Relaxed structures: I-42d AgGaS2(101) on P63/mmc AgAlO2(10-10)

2 cells of AgGaS2(101) on 2 of AgAlO2(10-10), with [010] along [1-210]; the film is strained by +3.6% and +0.1% in the plane and −1.7% along its normal. The learned potential PET-MAD placed the film on the substrate, for up to three pairs of terminations. DFT then relaxed up to 6 Å on each side of the interface, with the rest of the substrate held and the rest of the film rigid, and the same atoms of each slab alone.

The interface (52 Ag, 32 Al, 20 Ga, 64 O and 40 S atoms), relaxed in r2SCAN+rVV10:
208
Lattice="5.7384 0 0 0 12.2236 0 0 0 57.6" pbc="T T F"
Ag 0.002 3.053 6.741
Ag 2.872 3.053 6.741
O 2.868 0.948 6.922
O 5.737 0.948 6.922
O 2.867 5.158 6.922
O 5.737 5.158 6.922
Al 1.434 0.211 7.759
Al 4.303 0.211 7.759
Al 1.434 5.895 7.758
Al 4.303 5.895 7.758
O 2.868 7.041 8.461
O 5.737 7.041 8.461
Ag 0.001 9.167 8.462
Ag 2.87 9.167 8.462
O 2.868 11.29 8.462
O 5.737 11.29 8.462
Ag 1.435 3.055 9.338
Ag 4.304 3.055 9.338
O 1.435 0.957 9.447
O 4.304 0.957 9.447
O 1.434 5.152 9.447
O 4.303 5.152 9.447
Al 0 6.134 10.211
Al 2.869 6.134 10.211
Al 0 12.2 10.211
Al 2.869 12.2 10.211
O 1.435 7.079 11.027
O 4.304 7.079 11.027
Ag 1.436 9.167 10.998
Ag 4.305 9.167 10.998
O 1.434 11.254 11.027
O 4.303 11.254 11.027
Ag 0.001 3.056 11.844
Ag 2.87 3.056 11.844
O 0 0.942 11.868
O 2.869 0.942 11.868
O 0 5.169 11.868
O 2.869 5.169 11.868
Al 1.435 0 12.689
Al 4.304 0 12.689
Al 1.435 6.112 12.689
Al 4.304 6.112 12.689
O 0 7.065 13.518
O 2.869 7.065 13.518
Ag 0 9.168 13.518
Ag 2.869 9.168 13.518
O 0 11.27 13.518
O 2.869 11.27 13.518
O 1.435 0.954 14.346
O 4.304 0.954 14.346
Ag 1.435 3.056 14.346
Ag 4.304 3.056 14.346
O 1.435 5.158 14.346
O 4.304 5.158 14.346
Al 0 0 15.174
Al 2.869 0 15.174
Al 0 6.112 15.174
Al 2.869 6.112 15.174
O 1.435 7.065 16.003
O 4.304 7.065 16.003
Ag 1.435 9.168 16.003
Ag 4.304 9.168 16.003
O 1.435 11.27 16.003
O 4.304 11.27 16.003
O 0 0.954 16.831
O 2.869 0.954 16.831
Ag 0 3.056 16.831
Ag 2.869 3.056 16.831
O 0 5.158 16.831
O 2.869 5.158 16.831
Al 1.435 0 17.659
Al 4.304 0 17.659
Al 1.435 6.112 17.659
Al 4.304 6.112 17.659
O 0 7.065 18.487
O 2.869 7.065 18.487
Ag 0 9.168 18.487
Ag 2.869 9.168 18.487
O 0 11.27 18.487
O 2.869 11.27 18.487
O 1.435 0.954 19.316
O 4.304 0.954 19.316
Ag 1.435 3.056 19.316
Ag 4.304 3.056 19.316
O 1.435 5.158 19.316
O 4.304 5.158 19.316
Al 0 0 20.144
Al 2.869 0 20.144
Al 0 6.112 20.144
Al 2.869 6.112 20.144
O 1.435 7.068 20.974
O 4.299 7.069 20.969
Ag 1.438 9.168 21.016
Ag 4.304 9.168 21.017
O 1.437 11.27 20.97
O 4.307 11.269 20.976
O 0.004 0.954 21.795
O 2.876 0.952 21.797
O 2.867 5.158 21.797
O 5.731 5.165 21.796
Ag 2.871 3.056 21.855
Ag 5.737 3.06 21.857
Al 1.441 0.017 22.605
Al 4.312 0.018 22.607
Al 1.432 6.098 22.609
Al 4.294 6.103 22.612
O 5.718 7.091 23.423
O 0.022 11.269 23.445
O 2.867 11.256 23.435
O 2.875 7.054 23.461
Ag 0.008 9.179 23.58
Ag 2.872 9.152 23.595
O 1.403 5.116 24.248
O 1.446 0.96 24.27
O 4.315 1.001 24.275
O 4.31 5.163 24.294
Ag 1.431 3.039 24.407
Ag 4.305 3.079 24.424
Al 0.022 6.205 25.031
Al 2.913 12.159 25.041
Al 2.826 6.097 25.091
Al 5.729 12.17 25.059
O 1.427 6.914 25.871
O 4.309 11.428 25.887
O 4.337 6.782 26.094
O 1.49 11.652 26.105
Ag 1.477 9.035 26.244
Ag 4.303 9.206 26.186
S 2.844 4.266 27.215
Ga 4.006 6.144 27.882
S 0.117 1.779 27.975
Ga 1.179 11.961 27.965
S 0.15 9.971 28.135
S 2.837 7.986 28.559
Ga 1.292 3.613 28.799
S 5.609 5.402 29.315
Ga 4.006 9.764 29.348
S 2.832 11.714 29.519
Ag 4.305 1.602 30.005
Ag 1.09 7.34 30.367
S 2.361 3.124 30.791
S 5.351 9.268 31.101
Ag 4.122 4.902 31.395
Ag 1.246 11.228 31.501
S 5.444 0.902 32.244
S 2.669 6.9 32.31
Ga 1.163 2.579 32.765
Ga 4.032 8.691 32.765
S 5.727 4.465 33.369
S 2.857 10.577 33.369
Ga 4.034 0.239 33.973
Ga 1.165 6.351 33.973
S 2.625 2 34.427
S 5.494 8.112 34.427
Ag 3.985 4.01 35.185
Ag 1.116 10.122 35.185
S 2.413 5.909 35.832
S 5.282 12.021 35.832
Ag 1.122 1.692 36.477
Ag 3.991 7.804 36.477
S 5.492 3.705 37.236
S 2.623 9.817 37.236
Ga 1.163 5.466 37.692
Ga 4.032 11.578 37.692
S 2.857 1.24 38.295
S 5.727 7.352 38.295
Ga 4.034 3.126 38.9
Ga 1.165 9.238 38.9
S 2.625 4.887 39.354
S 5.494 10.998 39.354
Ag 1.116 0.785 40.112
Ag 3.985 6.897 40.112
S 5.282 2.684 40.759
S 2.413 8.796 40.759
Ag 1.122 4.579 41.404
Ag 3.991 10.69 41.404
S 2.623 0.48 42.163
S 5.492 6.592 42.163
Ga 4.032 2.241 42.619
Ga 1.163 8.353 42.619
S 2.857 4.127 43.222
S 5.727 10.239 43.222
Ga 4.034 6.013 43.827
Ga 1.165 12.125 43.827
S 5.494 1.662 44.281
S 2.625 7.774 44.281
Ag 1.116 3.672 45.039
Ag 3.985 9.784 45.039
S 5.282 5.571 45.686
S 2.413 11.683 45.686
Ag 4.021 1.31 46.357
Ag 1.152 7.422 46.357
S 2.62 3.301 47.081
S 5.49 9.413 47.081
Ga 4.049 5.039 47.531
Ga 1.179 11.151 47.531
S 0.019 0.817 48.156
S 2.888 6.928 48.156
Ga 1.262 2.66 48.85
Ga 4.132 8.771 48.85
S 5.62 4.531 49.156
S 2.751 10.643 49.156
Ag 3.744 0.747 49.602
Ag 0.875 6.859 49.602
Ag 3.908 3.51 50.41
Ag 1.039 9.622 50.41
S 2.079 2.114 50.859
S 4.949 8.226 50.859

The strained slab of I-42d AgGaS2(101) alone (20 Ag, 20 Ga and 40 S atoms), relaxed in r2SCAN+rVV10:
80
Lattice="5.7384 0 0 0 12.2236 0 0 0 38.4" pbc="T T F"
S 2.661 4.205 7.494
S 5.53 10.317 7.494
S 5.692 1.765 8.276
S 2.823 7.877 8.275
Ga 3.693 5.837 8.525
Ga 0.824 11.949 8.524
Ga 1.179 3.535 9.045
Ga 4.048 9.647 9.045
S 5.583 5.393 9.629
S 2.714 11.505 9.629
Ag 4.112 1.353 10.22
Ag 1.242 7.465 10.22
S 2.386 3.074 10.955
S 5.255 9.186 10.955
Ag 3.975 4.952 11.589
Ag 1.106 11.063 11.589
S 5.475 0.849 12.343
S 2.606 6.96 12.343
Ga 1.161 2.58 12.812
Ga 4.03 8.692 12.812
S 5.725 4.466 13.416
S 2.856 10.578 13.416
Ga 4.032 0.24 14.021
Ga 1.163 6.352 14.021
S 2.623 2 14.474
S 5.492 8.112 14.474
Ag 3.983 4.011 15.233
Ag 1.114 10.123 15.233
S 2.412 5.91 15.88
S 5.281 12.021 15.88
Ag 1.12 1.692 16.524
Ag 3.989 7.804 16.524
S 5.491 3.706 17.283
S 2.621 9.817 17.283
Ga 1.161 5.467 17.739
Ga 4.03 11.579 17.739
S 2.856 1.241 18.343
S 5.725 7.353 18.343
Ga 4.032 3.127 18.948
Ga 1.163 9.238 18.948
S 2.623 4.887 19.401
S 5.492 10.999 19.401
Ag 1.114 0.786 20.16
Ag 3.983 6.898 20.16
S 5.281 2.684 20.807
S 2.412 8.796 20.807
Ag 1.12 4.579 21.451
Ag 3.989 10.691 21.451
S 2.621 0.481 22.21
S 5.491 6.592 22.21
Ga 4.03 2.242 22.666
Ga 1.161 8.354 22.666
S 2.856 4.128 23.27
S 5.725 10.24 23.27
Ga 4.032 6.013 23.875
Ga 1.163 12.125 23.875
S 5.492 1.662 24.328
S 2.623 7.774 24.328
Ag 1.114 3.673 25.087
Ag 3.983 9.784 25.087
S 5.281 5.571 25.734
S 2.412 11.683 25.734
Ag 4.019 1.311 26.404
Ag 1.15 7.422 26.404
S 2.619 3.302 27.128
S 5.488 9.414 27.128
Ga 4.047 5.039 27.578
Ga 1.177 11.151 27.578
S 0.017 0.817 28.204
S 2.886 6.929 28.204
Ga 1.261 2.66 28.897
Ga 4.13 8.772 28.897
S 5.618 4.532 29.203
S 2.749 10.643 29.203
Ag 3.742 0.748 29.649
Ag 0.873 6.859 29.649
Ag 3.906 3.511 30.458
Ag 1.037 9.623 30.458
S 2.078 2.115 30.906
S 4.947 8.226 30.906

The interface (52 Ag, 32 Al, 20 Ga, 64 O and 40 S atoms), relaxed in r2SCAN+rVV10:
208
Lattice="5.7384 0 0 0 12.2236 0 0 0 57.6" pbc="T T F"
Ag 0.002 3.053 6.583
Ag 2.872 3.053 6.583
O 2.868 0.948 6.764
O 5.737 0.948 6.764
O 2.867 5.158 6.764
O 5.737 5.158 6.764
Al 1.434 0.211 7.601
Al 4.303 0.211 7.601
Al 1.434 5.895 7.6
Al 4.303 5.895 7.6
O 2.868 7.041 8.303
O 5.737 7.041 8.303
Ag 0.001 9.167 8.304
Ag 2.87 9.167 8.304
O 2.868 11.29 8.304
O 5.737 11.29 8.304
Ag 1.435 3.055 9.18
Ag 4.304 3.055 9.18
O 1.435 0.957 9.289
O 4.304 0.957 9.289
O 1.434 5.152 9.289
O 4.303 5.152 9.289
Al 0 6.134 10.053
Al 2.869 6.134 10.053
Al 0 12.2 10.053
Al 2.869 12.2 10.053
Ag 1.436 9.167 10.84
Ag 4.305 9.167 10.84
O 1.435 7.079 10.869
O 4.304 7.079 10.869
O 1.434 11.254 10.87
O 4.303 11.254 10.87
O 0 0.942 11.71
O 2.869 0.942 11.71
Ag 0.001 3.056 11.686
Ag 2.87 3.056 11.686
O 0 5.169 11.71
O 2.869 5.169 11.71
Al 1.435 0 12.532
Al 4.304 0 12.532
Al 1.435 6.112 12.532
Al 4.304 6.112 12.532
O 0 7.065 13.36
O 2.869 7.065 13.36
Ag 0 9.168 13.36
Ag 2.869 9.168 13.36
O 0 11.27 13.36
O 2.869 11.27 13.36
O 1.435 0.954 14.188
O 4.304 0.954 14.188
Ag 1.435 3.056 14.188
Ag 4.304 3.056 14.188
O 1.435 5.158 14.188
O 4.304 5.158 14.188
Al 0 0 15.016
Al 2.869 0 15.016
Al 0 6.112 15.016
Al 2.869 6.112 15.016
O 1.435 7.065 15.845
O 4.304 7.065 15.845
Ag 1.435 9.168 15.845
Ag 4.304 9.168 15.845
O 1.435 11.27 15.845
O 4.304 11.27 15.845
O 0 0.954 16.673
O 2.869 0.954 16.673
Ag 0 3.056 16.673
Ag 2.869 3.056 16.673
O 0 5.158 16.673
O 2.869 5.158 16.673
Al 1.435 0 17.501
Al 4.304 0 17.501
Al 1.435 6.112 17.501
Al 4.304 6.112 17.501
O 0 7.065 18.329
O 2.869 7.065 18.329
Ag 0 9.168 18.329
Ag 2.869 9.168 18.329
O 0 11.27 18.329
O 2.869 11.27 18.329
O 1.435 0.954 19.158
O 4.304 0.954 19.158
Ag 1.435 3.056 19.158
Ag 4.304 3.056 19.158
O 1.435 5.158 19.158
O 4.304 5.158 19.158
Al 0 0 19.986
Al 2.869 0 19.986
Al 0 6.112 19.986
Al 2.869 6.112 19.986
O 1.433 7.062 20.803
O 4.302 7.063 20.805
Ag 1.434 9.17 20.827
Ag 4.307 9.17 20.835
O 1.437 11.28 20.824
O 4.306 11.279 20.824
O 0.004 0.97 21.649
O 5.733 5.154 21.65
O 2.874 0.966 21.651
Ag 2.873 3.062 21.704
Ag 5.737 3.063 21.699
O 2.867 5.157 21.651
Al 1.429 6.101 22.448
Al 1.44 0.04 22.463
Al 4.31 0.038 22.464
Al 4.298 6.104 22.454
O 2.86 7.1 23.227
O 5.733 7.094 23.221
Ag 2.857 9.189 23.336
O 0.01 11.294 23.282
O 2.875 11.282 23.286
Ag 0.023 9.192 23.354
O 1.45 0.993 24.171
O 4.306 0.986 24.175
O 1.43 5.186 24.17
O 4.292 5.199 24.191
Ag 1.439 3.093 24.258
Ag 4.311 3.095 24.289
Al 2.843 6.328 24.893
Al 5.736 6.306 24.881
Al 2.885 12.12 24.921
Al 0.009 12.151 24.914
O 1.406 7.031 25.741
O 4.299 7.068 25.714
Ag 4.321 9.266 25.793
O 1.436 11.444 25.827
O 4.332 11.44 25.835
Ag 1.389 9.201 26.056
S 5.646 2.78 27.521
Ag 1.283 0.741 27.613
Ag 4.658 7.527 28.022
S 2.937 9.237 28.102
Ag 4.821 11.01 28.287
Ag 1.496 4.232 28.697
S 3.216 0.626 29.238
S 0.586 6.612 29.427
Ga 4.699 2.379 29.547
Ga 1.848 8.521 29.881
S 3.496 4.267 30.182
S 0.538 10.418 30.263
Ga 1.772 0.03 30.927
Ga 4.655 6.121 30.933
S 0.31 1.764 31.336
S 3.286 7.859 31.524
Ag 1.803 3.725 32.034
Ag 4.673 9.902 32.106
S 0.112 5.547 32.781
S 2.981 11.658 32.781
Ag 4.559 1.329 33.426
Ag 1.69 7.441 33.426
S 3.191 3.343 34.184
S 0.322 9.455 34.184
Ga 4.6 5.104 34.64
Ga 1.731 11.216 34.64
S 0.556 0.878 35.244
S 3.426 6.99 35.244
Ga 1.733 2.764 35.849
Ga 4.602 8.876 35.849
S 0.324 4.524 36.303
S 3.193 10.636 36.303
Ag 4.554 0.423 37.061
Ag 1.684 6.535 37.061
S 2.981 2.322 37.708
S 0.112 8.434 37.708
Ag 4.559 4.216 38.353
Ag 1.69 10.328 38.353
S 0.322 0.118 39.111
S 3.191 6.23 39.111
Ga 1.731 1.879 39.567
Ga 4.6 7.991 39.567
S 0.556 3.765 40.171
S 3.426 9.877 40.171
Ga 1.733 5.651 40.776
Ga 4.602 11.762 40.776
S 3.193 1.299 41.229
S 0.324 7.411 41.229
Ag 4.554 3.31 41.988
Ag 1.684 9.422 41.988
S 2.981 5.208 42.635
S 0.112 11.32 42.635
Ag 1.69 0.991 43.279
Ag 4.559 7.103 43.279
S 0.322 3.005 44.038
S 3.191 9.116 44.038
Ga 1.731 4.766 44.494
Ga 4.6 10.878 44.494
S 3.426 0.54 45.098
S 0.556 6.652 45.098
Ga 4.602 2.426 45.703
Ga 1.733 8.537 45.703
S 3.193 4.186 46.156
S 0.324 10.298 46.156
Ag 1.684 0.076 46.939
Ag 4.553 6.188 46.939
S 0.091 1.951 47.562
S 2.96 8.063 47.562
Ag 1.83 3.675 48.273
Ag 4.699 9.786 48.273
S 0.421 5.734 48.893
S 3.291 11.845 48.893
Ga 4.621 1.484 49.472
Ga 1.752 7.596 49.472
Ga 4.266 5.293 49.993
Ga 1.397 11.405 49.993
S 3.392 3.253 50.233
S 0.522 9.365 50.233
S 0.365 0.812 51.024
S 3.234 6.924 51.024

The strained slab of I-42d AgGaS2(101) alone (20 Ag, 20 Ga and 40 S atoms), relaxed in r2SCAN+rVV10:
80
Lattice="5.7384 0 0 0 12.2236 0 0 0 38.4" pbc="T T F"
S 5.53 2.91 7.503
S 2.66 9.021 7.503
Ag 1.648 1.532 7.902
Ag 4.517 7.644 7.902
Ag 1.472 4.281 8.739
Ag 4.341 10.393 8.739
S 3.321 0.489 9.193
S 0.452 6.6 9.194
Ga 4.714 2.349 9.504
Ga 1.845 8.461 9.504
S 3.47 4.194 10.197
S 0.6 10.306 10.196
Ga 4.63 6.084 10.818
Ga 1.761 12.195 10.817
S 0.33 1.702 11.266
S 3.199 7.814 11.267
Ag 1.731 3.695 11.991
Ag 4.6 9.808 11.991
S 0.123 5.562 12.667
S 2.992 11.674 12.667
Ag 4.57 1.345 13.311
Ag 1.701 7.457 13.311
S 3.202 3.358 14.07
S 0.333 9.47 14.07
Ga 4.611 5.119 14.526
Ga 1.742 11.231 14.526
S 0.567 0.893 15.13
S 3.437 7.005 15.13
Ga 1.744 2.779 15.735
Ga 4.613 8.891 15.735
S 0.335 4.54 16.188
S 3.204 10.651 16.188
Ag 4.564 0.438 16.947
Ag 1.695 6.55 16.947
S 2.992 2.337 17.593
S 0.123 8.449 17.593
Ag 4.57 4.232 18.238
Ag 1.701 10.343 18.238
S 0.333 0.133 18.997
S 3.202 6.245 18.997
Ga 1.742 1.894 19.453
Ga 4.611 8.006 19.453
S 0.567 3.78 20.057
S 3.437 9.892 20.057
Ga 1.744 5.666 20.662
Ga 4.613 11.778 20.662
S 3.204 1.315 21.115
S 0.335 7.426 21.115
Ag 4.564 3.325 21.873
Ag 1.695 9.437 21.873
S 2.992 5.224 22.52
S 0.123 11.336 22.52
Ag 1.701 1.007 23.165
Ag 4.57 7.118 23.165
S 0.333 3.02 23.924
S 3.202 9.132 23.924
Ga 1.742 4.781 24.38
Ga 4.611 10.893 24.38
S 3.437 0.555 24.984
S 0.567 6.667 24.984
Ga 4.613 2.441 25.588
Ga 1.744 8.553 25.588
S 3.204 4.201 26.042
S 0.335 10.313 26.042
Ag 1.695 0.092 26.825
Ag 4.564 6.203 26.825
S 0.101 1.966 27.447
S 2.97 8.078 27.447
Ag 1.841 3.69 28.159
Ag 4.71 9.802 28.159
S 0.432 5.749 28.779
S 3.301 11.861 28.779
Ga 4.632 1.499 29.358
Ga 1.763 7.611 29.358
Ga 4.277 5.308 29.879
Ga 1.408 11.42 29.879
S 3.402 3.268 30.118
S 0.533 9.38 30.118
S 0.376 0.828 30.91
S 3.245 6.94 30.91
